Relaxed point defects in SbV5Zn5CdLi6O24 (P1)

Each is one defect in a periodic cell, named by the atoms that it adds and removes. Nearby atoms may have rearranged, and its site needn't be the most stable one. Unless it was free, the lattice is the bulk crystal's, which may come from another functional.

One O vacancy (Cd2Li12O47Sb2V10Zn10), relaxed in PBEsol:
83
Lattice="5.4055 -4.7406 -7.4832 -6.1106 -8.4456 -0.0172 -18.3788 -13.174 -7.5857" pbc="T T T"
O -17.08 -23.422 -14.786
Zn -17.424 -21.917 -13.604
Li -15.117 -18.163 -12.998
O -13.603 -19.339 -12.653
O -10.846 -18.915 -12.391
O -14.476 -16.512 -12.306
O -16.049 -21.675 -12.2
O -16.539 -18.918 -11.877
Zn -9.325 -17.896 -11.769
Li -9.155 -14.899 -11.669
V -12.312 -19.209 -11.542
V -16.347 -20.393 -11.04
Li -19.364 -21.657 -10.851
O -6.031 -12.285 -10.728
O -12.599 -17.94 -10.429
Zn -13.994 -16.562 -10.439
O -17.801 -20.691 -10.184
O -8.001 -14.781 -10.156
O -18.289 -17.172 -9.968
O -9.445 -17.137 -9.964
O -15.069 -20.288 -9.918
O -13.531 -14.815 -9.668
O -4.561 -14.851 -9.565
Zn -7.412 -13.029 -9.594
O -15.528 -17.156 -9.422
O -0.552 -8.675 -9.387
V -16.981 -16.254 -9.3
V -8.124 -16.259 -9.261
Li -11.203 -17.651 -9.093
Li -15.185 -18.86 -8.496
Li -0.188 -10.399 -8.539
Zn -12.063 -11.773 -8.315
Zn -3.253 -11.818 -8.311
O -19.865 -19.251 -8.007
O -11.731 -16.123 -8.047
V -12.982 -14.954 -8.04
O -4.926 -10.875 -8.045
V 2.054 -6.537 -7.917
O -15.676 -12.882 -7.812
O -17.256 -15.846 -7.671
O -6.864 -12.905 -7.744
O -8.38 -15.872 -7.621
O -10.664 -10.767 -7.485
O -1.834 -10.722 -7.547
O -12.377 -13.481 -7.399
O -3.445 -13.499 -7.328
O -7.489 -10.228 -7.257
V -21.238 -19.85 -7.153
V -6.271 -11.418 -7.109
O -14.23 -15.552 -7.031
O 0.744 -7.06 -6.938
Li -15.94 -14.626 -6.808
Li -7.08 -14.615 -6.736
Cd -4.175 -7.542 -6.492
Cd -19.045 -16.352 -6.398
Zn -7.959 -8.789 -6.031
Sb -11.18 -9.972 -5.809
Sb -2.095 -10.2 -5.75
Li -11.763 -13.268 -5.472
O -14.724 -11.581 -5.468
O -5.812 -11.594 -5.465
O -3.738 -9.344 -5.462
O -10.17 -14.372 -5.134
O -9.555 -9.249 -5.092
O -0.687 -9.145 -5.067
O -1.29 -5.672 -4.838
O -11.36 -11.557 -4.746
O -6.533 -8.469 -4.689
Li -5.235 -9.972 -4.477
O -13.105 -14.177 -4.374
Zn 0.229 -4.652 -4.212
V -2.772 -5.902 -3.998
V -6.802 -7.219 -3.526
Li -9.743 -8.575 -3.319
O -2.623 -7.406 -3.169
Zn -10.574 -11.719 -3.021
O -3.041 -4.62 -2.895
O -8.258 -7.514 -2.663
O -4.542 -10.069 -2.635
O -5.516 -7.113 -2.405
Zn -3.971 -8.304 -2.12
Li -1.664 -4.424 -1.543
O -2.147 -3.013 -0.319
